Relaxed structures from a DFT study of the reaction Si-CH3 + CH3OH → Si-OCH3 + CH4 of one molecule with one Si-CH3 bond in hydrogenated amorphous silicon carbonitride (SiCN:H) with 39% H (modelled as Si36N22C28H54)

They can include metastable forms, forms that only their symmetry keeps from distorting, and reference structures, such as a clean host or a free molecule. Many lattices were held, and may come from another functional. Learned potentials proposed many of the starting structures, and made any amorphous part.

A cell of the film after the reaction, with the volatile product taken out (28 C, 54 H, 22 N, 1 O and 36 Si atoms), relaxed in r2SCAN+rVV10:
141
Lattice="11.5256 -0.1591 -0.205 -0.1579 11.5632 0.3042 -0.2046 0.3051 11.4798" pbc="T T T"
H 0.178 3.528 0.32
C 6.187 3.78 0.268
C 0.745 6.87 0.253
Si 0.611 8.754 0.347
H 10.699 8.967 0.274
Si 6.173 1.932 0.405
C 5.718 7.548 0.394
H 8.354 1.044 0.558
H 1.745 6.586 0.6
H 5.264 4.203 0.689
H 5.505 6.527 0.748
H 7.038 4.23 0.794
Si 11 5.584 0.829
C 0.111 3.996 1.311
N 2.419 2.066 1.579
H 10.819 3.313 1.628
N 5.895 10.327 1.618
Si 3.14 9.661 1.741
H 2.742 4.603 1.82
N 1.441 9.403 1.756
N 5.841 1.447 2.012
H 9.206 6.089 2.031
Si 5.804 8.604 1.978
H 8.049 8.297 2.109
Si 1.711 3.592 2.202
N 10.206 6.193 2.225
H 10.177 9.043 2.219
H 3.785 7.345 2.335
H 5.209 2.156 2.385
N 3.546 11.147 2.61
H 1.652 6.311 2.697
C 4.076 8.329 2.749
Si 2.676 0.861 2.85
H 7.767 5.341 2.847
N 7.293 8.315 2.795
Si 5.282 11.395 2.785
H 0.219 0.484 2.892
H 4.842 4.792 3.107
C 10.657 8.906 3.194
H 6.898 2.741 3.318
H 8.481 0.943 3.448
Si 0.824 9.716 3.363
H 9.244 3.49 3.688
Si 10.465 7.105 3.671
C 0.923 11.586 3.703
H 10.095 9.534 3.881
N 3.524 1.734 4.135
C 1.404 3.918 4.144
Si 1.677 5.809 4.094
C 6.447 2.863 4.301
Si 8.091 5.505 4.291
Si 5.447 4.417 4.416
Si 7.799 8.534 4.423
Si 7.826 0.129 4.508
H 0.92 0.176 4.478
Si 3.317 8.197 4.49
C 5.846 11.308 4.511
N 1.656 8.755 4.556
Si 5.208 1.435 4.672
C 9.235 3.956 4.691
C 8.926 7.095 4.702
N 3.059 6.477 4.897
N 8.402 10.13 4.903
Si 11.172 4.388 5.028
N 6.517 5.634 5.025
C 0.17 6.402 5.007
Si 2.744 2.977 5.198
N 6.401 8.383 5.378
H 9.239 10.136 5.479
Si 7.857 2.873 5.577
C 4.215 4.06 5.731
H 9.26 6.996 5.743
Si 5.607 9.874 5.753
Si 0.912 7.921 5.934
C 3.942 9.204 5.945
N 7.963 1.129 5.986
H 3.177 9.973 6.023
H 10.183 8.835 6.072
Si 6.232 6.879 6.195
H 2.539 11.4 6.343
Si 3.555 5.622 6.363
C 5.072 1.388 6.455
H -0.046 4.056 6.599
C 11.129 8.779 6.598
H 1.183 1.928 6.947
C 2.233 2.25 6.932
Si 3.373 0.746 6.989
Si 5.243 3.161 7.014
N 4.721 6.709 7.011
H -0.014 9.949 6.993
Si 6.644 0.693 7.091
C 7.083 3.642 7.11
H 7.22 4.722 7.14
H 7.307 6.802 7.225
N 2.064 7.774 7.29
Si 3.78 8.119 7.438
C 6.26 10.442 7.397
N 2.516 5.033 7.638
H 10.908 8.325 7.573
H 7.153 9.86 7.661
H 7.479 3.238 8.042
H 2.074 5.72 8.233
H 1.551 7.648 8.16
Si 2.742 3.45 8.335
N 4.436 3.092 8.55
N 6.54 1.302 8.73
Si 5.106 10.286 8.838
H 9.151 11.077 8.854
C 3.651 11.549 8.923
N 4.341 8.712 8.978
Si 4.837 1.532 9.209
H 9.77 1.076 9.25
C 9.235 0.139 9.446
H 8.745 5.505 9.391
H 1.178 8.905 9.49
H 10.456 5.044 9.553
H 0.051 10.242 9.654
Si 7.471 0.472 9.924
C 9.479 5.047 10.062
C 0.928 9.768 10.113
C 2.191 3.432 10.167
H 9.179 4.006 10.248
H 1.094 3.423 10.25
C 6.199 10.556 10.338
Si 2.396 10.917 10.271
H 2.517 4.432 10.507
H 9.589 11.174 10.565
H 6.034 4.384 10.694
H 0.525 6.908 10.662
H 3.095 7.264 10.711
Si 4.094 8.364 10.7
H 6.654 9.643 10.725
N 1.846 0.692 10.789
H 0.844 0.667 10.947
C 4.574 1.393 11.016
N 7.431 1.481 11.331
O 9.502 5.786 11.273
Si 2.742 2.029 11.373
H 6.487 7.772 11.374
C 3.48 9.969 11.445
Si 4.951 11.078 11.59

A cell of the film after the reaction, with the volatile product taken out (28 C, 54 H, 22 N, 1 O and 36 Si atoms), relaxed in r2SCAN+rVV10:
141
Lattice="11.5256 -0.1591 -0.205 -0.1579 11.5632 0.3042 -0.2046 0.3051 11.4798" pbc="T T T"
H 0.127 3.468 0.329
C 6.131 3.719 0.273
C 0.681 6.81 0.256
H 10.646 8.914 0.284
Si 6.121 1.871 0.413
C 5.666 7.487 0.404
Si 0.556 8.695 0.356
H 8.291 0.965 0.578
H 1.684 6.521 0.592
H 5.207 4.139 0.692
H 6.98 4.173 0.799
Si 10.942 5.52 0.84
H 5.452 6.467 0.758
C 0.06 3.934 1.321
N 2.367 2.005 1.589
H 10.769 3.248 1.637
N 5.843 10.267 1.627
Si 3.089 9.6 1.75
H 2.691 4.542 1.829
N 1.389 9.341 1.765
N 5.79 1.386 2.02
H 9.152 6.03 2.044
Si 5.752 8.543 1.987
H 7.998 8.245 2.117
Si 1.66 3.531 2.211
N 10.152 6.131 2.237
H 10.128 8.979 2.225
H 3.733 7.284 2.344
H 5.16 2.096 2.395
N 3.494 11.086 2.619
H 1.6 6.251 2.705
C 4.025 8.269 2.758
N 7.242 8.255 2.804
Si 5.23 11.335 2.794
H 0.167 0.423 2.901
Si 2.624 0.801 2.859
H 7.714 5.282 2.858
H 4.79 4.732 3.117
C 10.606 8.844 3.201
H 6.847 2.681 3.327
Si 0.773 9.655 3.372
H 8.429 0.884 3.457
H 9.192 3.431 3.697
Si 10.413 7.045 3.681
C 0.871 11.525 3.713
H 10.041 9.474 3.886
N 3.472 1.674 4.145
Si 1.625 5.749 4.103
C 1.353 3.858 4.154
C 6.395 2.802 4.311
Si 8.039 5.445 4.301
Si 5.396 4.358 4.426
Si 7.747 8.474 4.433
H 0.867 0.114 4.487
Si 7.774 0.069 4.517
Si 3.266 8.137 4.499
C 5.795 11.248 4.52
N 1.605 8.694 4.563
Si 5.156 1.375 4.682
C 9.183 3.896 4.7
C 8.875 7.036 4.713
N 3.007 6.417 4.907
N 8.35 10.07 4.912
Si 11.121 4.328 5.038
N 6.466 5.574 5.035
C 0.118 6.342 5.017
Si 2.693 2.916 5.207
N 6.35 8.323 5.387
H 9.191 10.079 5.483
Si 7.806 2.813 5.586
C 4.164 4 5.74
H 9.209 6.938 5.753
Si 5.555 9.814 5.763
Si 0.861 7.862 5.943
N 7.912 1.069 5.995
C 3.891 9.143 5.955
H 3.126 9.913 6.032
H 10.136 8.783 6.072
Si 6.181 6.819 6.205
Si 3.503 5.561 6.373
H 2.487 11.34 6.352
C 5.021 1.328 6.465
H -0.098 3.996 6.608
C 11.081 8.726 6.601
C 2.182 2.19 6.942
Si 3.322 0.686 6.998
H 1.132 1.868 6.958
Si 5.192 3.1 7.023
N 4.669 6.649 7.02
H -0.059 9.895 6.992
Si 6.593 0.633 7.101
C 7.032 3.582 7.119
H 7.169 4.662 7.149
H 7.256 6.743 7.234
N 2.012 7.714 7.299
Si 3.729 8.059 7.447
C 6.208 10.382 7.406
N 2.466 4.973 7.648
H 10.855 8.278 7.577
H 7.102 9.8 7.67
H 7.429 3.178 8.051
H 2.026 5.66 8.245
H 1.498 7.594 8.169
Si 2.692 3.39 8.345
N 4.386 3.032 8.56
N 6.49 1.242 8.74
Si 5.054 10.225 8.847
H 9.102 11.009 8.87
C 3.6 11.489 8.932
N 4.289 8.652 8.988
Si 4.786 1.471 9.218
H 9.719 1.014 9.258
H 10.347 5.04 9.522
H 8.595 5.344 9.464
H 1.126 8.844 9.5
H 0 10.182 9.662
C 9.027 11.641 9.763
Si 7.42 0.411 9.935
C 9.406 4.958 10.09
C 0.876 9.707 10.122
C 2.14 3.372 10.176
H 1.044 3.365 10.26
H 9.209 3.897 10.297
C 6.147 10.494 10.348
Si 2.344 10.857 10.28
H 2.469 4.371 10.517
H 9.538 11.117 10.581
H 5.979 4.32 10.698
H 0.449 6.853 10.664
H 3.042 7.204 10.721
Si 4.042 8.304 10.71
H 6.602 9.582 10.735
N 1.794 0.631 10.797
H 0.792 0.609 10.952
C 4.522 1.332 11.026
N 7.381 1.421 11.341
O 9.44 5.712 11.291
Si 2.691 1.968 11.382
H 6.435 7.711 11.384
C 3.428 9.909 11.454
Si 4.899 11.018 11.599

A cell of the film after the gas was taken out (28 C, 54 H, 22 N and 36 Si atoms), relaxed in r2SCAN+rVV10:
140
Lattice="11.5256 -0.1591 -0.205 -0.1579 11.5632 0.3042 -0.2046 0.3051 11.4798" pbc="T T T"
C 6.004 3.816 0.344
C 0.689 6.902 0.316
H 10.603 8.975 0.315
H 0.057 3.527 0.385
C 5.618 7.579 0.44
Si 0.522 8.781 0.392
Si 6.05 1.965 0.456
H 8.244 1.108 0.605
H 5.02 4.182 0.667
H 1.671 6.643 0.727
Si 10.904 5.609 0.833
H 5.408 6.558 0.792
H 6.756 4.289 0.987
C 0.015 4.019 1.366
N 2.321 2.089 1.625
H 10.725 3.356 1.706
N 5.793 10.358 1.663
N 1.34 9.441 1.802
Si 3.04 9.689 1.788
H 2.652 4.623 1.87
Si 5.703 8.635 2.024
N 5.729 1.475 2.062
H 9.097 6.146 2.072
Si 1.615 3.618 2.249
N 10.101 6.229 2.241
H 7.954 8.388 2.152
H 10.087 9.076 2.254
H 5.096 2.181 2.44
H 3.688 7.371 2.381
H 1.574 6.335 2.743
N 3.445 11.171 2.661
C 3.977 8.356 2.795
N 7.197 8.353 2.837
Si 5.18 11.421 2.834
H 0.119 0.517 2.945
Si 2.577 0.889 2.898
H 7.668 5.365 2.889
H 4.743 4.818 3.154
C 10.56 8.934 3.232
H 6.799 2.766 3.363
Si 0.725 9.748 3.41
H 8.382 0.971 3.493
H 9.146 3.514 3.731
Si 10.368 7.13 3.697
C 0.823 11.616 3.755
H 9.991 9.557 3.919
Si 1.584 5.835 4.137
N 3.427 1.762 4.182
C 1.31 3.944 4.192
C 6.35 2.89 4.348
Si 7.994 5.531 4.334
H 0.822 0.205 4.529
Si 5.35 4.445 4.463
Si 3.219 8.226 4.536
Si 7.703 8.562 4.468
Si 7.729 0.157 4.554
N 1.558 8.784 4.599
C 5.75 11.335 4.558
Si 5.111 1.463 4.719
C 9.138 3.983 4.733
C 8.831 7.122 4.737
N 2.962 6.506 4.947
N 8.306 10.158 4.948
C 0.071 6.429 5.039
Si 11.077 4.415 5.068
N 6.421 5.663 5.068
Si 2.648 3.005 5.245
N 6.306 8.41 5.423
H 9.149 10.167 5.516
Si 7.76 2.902 5.623
C 4.119 4.089 5.778
H 9.172 7.021 5.775
Si 5.511 9.901 5.8
N 7.866 1.157 6.031
Si 0.813 7.947 5.974
C 3.846 9.232 5.99
H 10.086 8.862 6.109
H 3.082 10.002 6.068
Si 6.137 6.906 6.242
Si 3.458 5.65 6.411
H 2.441 11.429 6.387
C 4.974 1.417 6.502
H -0.143 4.09 6.641
C 11.03 8.803 6.638
Si 3.275 0.774 7.033
H 1.085 1.957 6.994
C 2.136 2.278 6.979
H -0.111 9.971 7.037
Si 6.546 0.721 7.137
Si 5.147 3.189 7.061
N 4.625 6.738 7.057
C 6.986 3.671 7.155
H 7.123 4.75 7.185
H 7.214 6.829 7.268
N 1.965 7.802 7.332
C 6.164 10.47 7.444
Si 3.683 8.147 7.483
H 10.805 8.346 7.61
N 2.42 5.062 7.685
H 7.058 9.889 7.709
H 7.385 3.27 8.087
H 1.451 7.684 8.202
H 1.973 5.748 8.278
Si 2.644 3.479 8.382
N 4.339 3.121 8.597
N 6.439 1.332 8.775
Si 5.009 10.315 8.885
H 9.056 11.113 8.928
N 4.244 8.742 9.024
C 3.552 11.577 8.968
H 9.671 1.117 9.317
Si 4.736 1.559 9.254
C 9.136 0.181 9.516
H 1.067 8.936 9.53
H -0.053 10.279 9.705
Si 7.368 0.514 9.979
H 9.763 5.391 10.067
C 2.093 3.463 10.214
C 0.825 9.799 10.156
H 0.996 3.464 10.301
Si 2.295 10.946 10.314
C 6.101 10.59 10.387
H 2.428 4.46 10.554
H 9.485 11.22 10.641
H 0.535 6.925 10.73
Si 3.992 8.393 10.744
N 1.742 0.72 10.829
H 5.956 4.453 10.792
H 8.859 6.708 10.828
H 3 7.289 10.752
H 6.558 9.68 10.777
H 0.739 0.696 10.981
C 9.353 5.746 11.02
C 4.467 1.417 11.06
H 8.582 5.027 11.323
N 7.318 1.536 11.379
Si 2.637 2.055 11.417
H 6.385 7.811 11.415
C 3.377 9.996 11.49
Si 4.847 11.107 11.636

A cell of the film with the gas or its products, at a minimum along the reaction's path (29 C, 58 H, 22 N, 1 O and 36 Si atoms), relaxed in r2SCAN+rVV10:
146
Lattice="11.2505 -0.0813 -0.3651 -0.0861 11.3931 0.3412 -0.3669 0.3356 11.7494" pbc="T T T"
Si 6.986 0.521 -0.087
H 10.288 4.048 -0.073
Si 10.912 8.158 0.119
H 3.509 0.899 0.244
C 9.244 4.017 0.247
H 5.975 1.547 0.286
H 8.936 2.963 0.268
H 0.102 5.994 0.297
Si 3.958 6.451 0.334
Si 2.47 8.805 0.35
Si 5.373 9.128 0.368
H 9.212 9.726 0.445
N 9.417 8.764 0.686
Si 8.094 7.642 0.93
N 0.935 9.394 0.859
N 2.566 7.228 1.032
N -0.071 6.598 1.101
N 3.862 9.549 1.163
H 9.181 4.395 1.269
H 5.977 5.299 1.284
C 7.797 0.042 1.502
C 6.555 8.479 1.646
C 5.12 5.832 1.713
H 8.79 11.291 1.71
H 9.607 6.357 2.044
Si 1.298 6.817 2.136
H 7.7 0.907 2.173
H 4.532 5.089 2.271
N 8.674 6.704 2.285
Si 0.871 9.677 2.551
Si 5.686 7.228 2.85
H 9.27 9.478 2.796
Si 7.047 9.93 2.765
H -0.122 10.744 2.78
Si 3.888 9.444 2.937
H 5.309 0.098 3.039
H 10.93 4.718 3.005
N 0.49 8.085 3.11
H 1.968 1.249 3.261
N 2.084 5.808 3.262
H 4.117 3.112 3.375
N 2.348 10.057 3.384
H 9.642 1.179 3.55
H 9.331 4.301 3.606
H 1.733 4.931 3.644
N 4.163 7.801 3.592
C 5.38 10.417 3.565
C 8.582 9.353 3.653
C 10.398 4.314 3.869
Si 8.535 7.487 3.856
H 10.71 3.276 3.999
N 6.854 7.114 4.157
C 1.82 1.039 4.326
H 5.253 2.172 4.374
C 4.395 2.858 4.407
Si 3.016 6.738 4.428
C 9.313 0.772 4.512
H 8.256 1.036 4.65
H 0.817 1.403 4.577
H 6.027 5.028 4.58
H 5.409 10.288 4.657
Si 0.274 8.116 4.822
Si 9.483 10.311 4.945
Si 1.755 10.632 4.926
H 6.469 7.077 5.095
C 9.975 7.106 5.117
H 9.876 1.282 5.305
Si 2.947 2.113 5.292
Si 4.936 4.398 5.335
C 0.044 9.948 5.321
Si 10.482 5.326 5.434
N 1.864 7.622 5.391
N 1.869 3.421 5.541
N 3.61 5.545 5.561
H 0.949 3.075 5.801
H 8.248 4.643 6.136
Si 2.279 4.772 6.49
C 9.245 4.605 6.597
H 7.869 9.413 6.567
C 8.951 9.628 6.613
C 2.392 10.138 6.609
N 0.717 5.416 6.722
H 4.986 10.853 6.727
H 6.379 3.089 6.766
H 9.48 3.547 6.795
Si 9.851 7.976 6.84
N 3.507 1.503 6.856
C 5.555 3.786 7.002
Si 2.082 8.237 6.985
H 6.765 6.159 7.063
Si 0.588 10.129 7.138
H 0.648 6.137 7.447
Si 3.686 11.149 7.404
H 8.896 0.721 7.573
H 4.224 7.623 7.634
Si 4.184 2.829 7.845
C 0.389 8.361 7.801
H 6.346 8.533 7.946
C 2.995 4.291 8.137
Si 6.317 5.137 8.066
Si 9.277 10.706 8.098
N 8.972 7.178 8.151
C 3.282 7.582 8.202
Si 9.186 5.441 8.252
H 6.369 11.326 8.447
H 2.129 3.933 8.72
C -0.102 10.81 8.733
H 0.34 0.36 8.808
H 10.791 2.162 8.843
N 6.01 8.739 8.887
H 6.003 1.917 9.036
H 10.49 5.194 8.959
H 7.953 3.57 9.112
C 7.782 4.657 9.14
Si 3.564 5.845 9.063
N 3.768 10.605 9.052
N 5.3 5.979 9.181
C 4.944 2.006 9.31
Si 0.411 9.1 9.518
C 8.392 9.94 9.549
Si 6.579 10.29 9.488
Si 3.462 8.905 9.556
Si 8.814 8.084 9.676
Si 4.284 0.376 9.944
C 10.803 2.314 9.931
Si 5.887 7.409 10.011
H 4.904 2.707 10.154
H 0.198 4.221 10.186
N 10.487 8.276 10.179
H 9.781 2.534 10.264
N 1.929 9.084 10.368
H 8.907 10.422 10.387
H 2.437 1.853 10.496
O 0.469 3.421 10.668
H -0.113 1.475 10.781
H 7.608 1.514 10.755
C 2.936 5.577 10.813
Si 7.636 5.231 10.914
H 1.841 5.646 10.853
C 7.586 7.148 10.893
C 2.836 0.952 10.981
H 3.174 4.525 11.025
C 4.479 8.099 10.991
C 5.684 10.869 11.072
H 1.927 11.635 11.41
H 6.331 4.767 11.457

A cell of the film with the gas or its products, at a minimum along the reaction's path (29 C, 58 H, 22 N, 1 O and 36 Si atoms), relaxed in r2SCAN+rVV10:
146
Lattice="11.2505 -0.0813 -0.3651 -0.0861 11.3931 0.3412 -0.3669 0.3356 11.7494" pbc="T T T"
Si 6.975 0.576 -0.109
H 0.244 2.101 0.076
Si 10.91 8.209 0.087
H 3.501 0.891 0.233
H 9.016 3.034 0.211
C 9.299 4.093 0.175
H 0.119 6.065 0.25
H 5.925 1.56 0.279
Si 3.96 6.498 0.307
Si 2.482 8.854 0.316
Si 5.38 9.177 0.336
H 9.247 9.792 0.389
N 9.422 8.826 0.65
N 0.946 9.454 0.833
Si 8.102 7.703 0.892
N 2.568 7.278 0.999
N -0.061 6.653 1.065
N 3.868 9.601 1.131
H 9.293 4.475 1.197
H 5.981 5.352 1.249
C 7.798 0.098 1.469
C 6.561 8.531 1.613
H 8.789 11.356 1.646
C 5.125 5.882 1.683
H 9.613 6.41 2.006
H 7.705 0.96 2.144
Si 1.303 6.866 2.106
H 4.542 5.139 2.245
N 8.681 6.759 2.244
Si 0.879 9.721 2.537
Si 7.057 9.985 2.729
Si 5.696 7.28 2.816
H 9.274 9.532 2.757
H -0.111 10.791 2.75
Si 3.899 9.495 2.907
H 5.319 0.148 3.012
H 10.948 4.758 2.979
N 0.497 8.13 3.079
H 1.96 1.297 3.232
N 2.094 5.855 3.228
H 4.13 3.159 3.34
N 2.358 10.105 3.357
H 9.649 1.22 3.518
C 5.389 10.467 3.535
H 9.337 4.365 3.562
H 1.735 4.988 3.625
N 4.171 7.851 3.559
C 8.59 9.402 3.615
C 10.402 4.361 3.836
Si 8.543 7.537 3.819
H 10.695 3.318 3.969
N 6.863 7.162 4.122
C 1.822 1.087 4.298
H 5.263 2.222 4.344
C 4.404 2.906 4.373
Si 3.025 6.791 4.396
C 9.32 0.816 4.481
H 6.035 5.077 4.546
H 8.263 1.081 4.619
H 0.82 1.448 4.559
H 5.42 10.335 4.627
Si 0.278 8.16 4.794
Si 9.488 10.355 4.912
Si 1.761 10.679 4.898
H 6.481 7.121 5.062
C 9.98 7.15 5.082
H 9.882 1.326 5.275
Si 2.954 2.163 5.257
Si 4.944 4.448 5.302
C 0.051 9.994 5.284
Si 10.484 5.37 5.404
N 1.871 7.671 5.36
N 1.878 3.475 5.499
N 3.618 5.597 5.527
H 0.956 3.132 5.757
H 8.255 4.687 6.118
Si 2.285 4.825 6.451
H 7.873 9.45 6.526
C 9.256 4.643 6.571
C 8.954 9.666 6.575
C 2.395 10.186 6.58
H 6.378 3.139 6.738
N 0.723 5.464 6.685
H 4.987 10.906 6.694
N 3.508 1.555 6.823
H 9.493 3.584 6.757
Si 9.854 8.016 6.81
C 5.555 3.84 6.97
H 6.763 6.215 7.036
Si 2.081 8.286 6.956
Si 0.588 10.182 7.105
H 0.649 6.163 7.429
Si 3.687 11.201 7.372
H 8.884 0.757 7.541
H 4.219 7.661 7.605
Si 4.187 2.879 7.811
C 0.391 8.417 7.769
H 6.317 8.58 7.914
Si 6.323 5.188 8.037
C 2.993 4.339 8.104
N 8.993 7.205 8.124
Si 9.269 10.744 8.066
Si 9.219 5.463 8.239
C 3.278 7.627 8.175
H 6.363 11.368 8.413
H 2.109 3.994 8.667
C -0.106 10.866 8.695
H 0.307 0.431 8.765
N 5.977 8.786 8.854
H 6.01 1.956 8.979
H 10.501 5.172 8.96
Si 3.563 5.892 9.035
N 3.766 10.66 9.02
H 7.942 3.614 9.093
C 7.782 4.703 9.108
N 5.298 6.022 9.155
C 4.957 2.053 9.269
Si 6.581 10.329 9.45
Si 3.471 8.955 9.523
Si 0.412 9.16 9.484
C 8.382 9.963 9.499
Si 8.82 8.126 9.635
Si 4.303 0.423 9.907
Si 5.886 7.456 9.981
H 4.938 2.754 10.115
N 10.493 8.334 10.149
H 0.175 1.901 10.15
H 9.797 2.331 10.279
N 1.934 9.145 10.337
H 8.896 10.469 10.321
H 2.498 1.935 10.485
C 10.699 1.811 10.608
H 7.56 1.617 10.736
H 1.858 5.58 10.842
C 2.956 5.599 10.795
C 2.853 1.004 10.949
Si 7.645 5.285 10.879
C 7.587 7.199 10.858
H 2.013 0.308 10.966
O 10.313 0.491 10.968
H 3.296 4.571 10.995
C 4.477 8.144 10.964
C 5.692 10.915 11.038
H 6.358 4.803 11.449
H 9.949 4.486 11.532
H -0.244 11.43 11.93

A cell of the film with the gas or its products, at a minimum along the reaction's path (29 C, 58 H, 22 N, 1 O and 36 Si atoms), relaxed in r2SCAN+rVV10:
146
Lattice="11.2505 -0.0813 -0.3651 -0.0861 11.3931 0.3412 -0.3669 0.3356 11.7494" pbc="T T T"
Si 11.036 8.134 -0.019
H 3.614 0.909 0.071
H 6.049 1.472 0.17
H 0.086 5.924 0.222
Si 4.07 6.434 0.188
Si 2.594 8.792 0.205
Si 5.497 9.101 0.22
H 9.625 2.46 0.258
H 9.314 9.689 0.255
N 9.536 8.742 0.537
H -0.035 3.341 0.584
N 1.06 9.379 0.715
Si 8.224 7.609 0.779
N 2.695 7.219 0.891
N 0.054 6.598 0.986
N 3.99 9.536 1.015
H 6.118 5.326 1.066
C 7.933 -0.005 1.334
C 5.255 5.813 1.537
C 6.682 8.448 1.49
H 8.923 11.232 1.524
H 8.279 3.18 1.784
H 9.7 6.258 1.872
H 7.856 0.851 2.016
Si 1.427 6.807 1.995
H 6.537 2.935 2.074
H 4.712 5.03 2.084
N 8.793 6.664 2.126
Si 1.005 9.667 2.407
C 7.467 3.316 2.5
H 9.404 9.447 2.641
Si 7.182 9.895 2.606
H 0.016 10.737 2.639
H 7.369 4.38 2.715
Si 5.817 7.2 2.693
Si 4.023 9.427 2.791
H 5.457 0.076 2.886
N 0.631 8.08 2.971
H 2.09 1.232 3.122
N 2.227 5.793 3.113
H 4.224 3.104 3.242
H -0.101 4.785 3.215
N 2.485 10.047 3.24
H 9.711 1.157 3.413
H 7.702 2.777 3.42
H 9.524 4.346 3.386
N 4.299 7.779 3.445
C 5.521 10.394 3.413
H 1.859 4.931 3.513
C 8.716 9.319 3.497
C 10.575 4.314 3.692
Si 8.671 7.453 3.696
H 10.838 3.263 3.829
N 6.989 7.075 3.999
C 1.939 1.021 4.186
H 5.363 2.162 4.233
C 4.506 2.847 4.271
Si 3.147 6.724 4.286
C 9.421 0.733 4.38
H 0.934 1.381 4.435
H 6.126 5.041 4.463
H 5.554 10.266 4.505
H 8.364 0.971 4.554
Si 0.406 8.102 4.678
Si 9.61 10.276 4.795
Si 1.883 10.613 4.782
H 6.599 7.069 4.936
C 10.11 7.086 4.962
H 9.996 1.245 5.163
Si 3.061 2.097 5.155
Si 5.046 4.385 5.203
N 1.993 7.606 5.249
C 0.173 9.932 5.178
Si 10.617 5.307 5.268
N 1.983 3.403 5.405
N 3.723 5.53 5.429
H 1.061 3.061 5.663
H 8.354 4.678 5.927
C 9.345 4.59 6.395
Si 2.394 4.756 6.35
H 7.993 9.375 6.41
C 9.074 9.592 6.461
C 2.518 10.118 6.466
H 6.489 3.071 6.624
H 9.541 3.521 6.572
N 0.834 5.399 6.58
H 5.11 10.842 6.575
N 3.624 1.483 6.716
Si 9.981 7.947 6.691
Si 2.204 8.217 6.845
C 5.666 3.768 6.864
H 6.846 6.161 6.937
Si 0.713 10.12 6.998
H 0.756 6.097 7.325
Si 3.81 11.129 7.256
H 8.998 0.686 7.415
H 4.346 7.587 7.496
Si 4.299 2.806 7.705
C 0.513 8.355 7.659
H 6.486 8.484 7.805
Si 6.43 5.115 7.928
Si 9.391 10.675 7.943
C 3.106 4.266 8
N 9.114 7.135 8
Si 9.336 5.388 8.074
C 3.403 7.551 8.062
H 6.487 11.284 8.291
H 2.223 3.919 8.564
C 0.011 10.803 8.594
H 0.419 0.367 8.678
N 6.129 8.696 8.738
H 10.625 5.076 8.764
H 6.122 1.881 8.875
H 8.059 3.538 8.948
Si 3.674 5.816 8.932
N 3.895 10.578 8.901
C 7.909 4.629 8.96
N 5.414 5.926 9.077
C 5.068 1.977 9.163
Si 6.698 10.251 9.334
Si 3.584 8.879 9.41
Si 0.531 9.089 9.378
C 8.511 9.903 9.391
Si 8.949 8.049 9.517
Si 4.407 0.345 9.792
Si 6.005 7.374 9.871
H 5.045 2.675 10.011
N 10.612 8.257 10.038
N 2.054 9.072 10.224
H 9.029 10.387 10.226
H 2.556 1.821 10.293
H 10.048 3.132 10.444
H 7.68 1.533 10.614
Si 7.873 5.238 10.714
C 3.048 5.54 10.683
H 1.95 5.553 10.724
C 7.712 7.117 10.738
C 2.945 0.934 10.815
C 4.598 8.073 10.843
H 3.359 4.504 10.891
C 5.806 10.837 10.918
H 2.031 11.624 11.254
O 9.291 4.803 11.44
Si 6.726 0.825 11.519
C 9.881 3.515 11.46
H 6.764 4.592 11.464
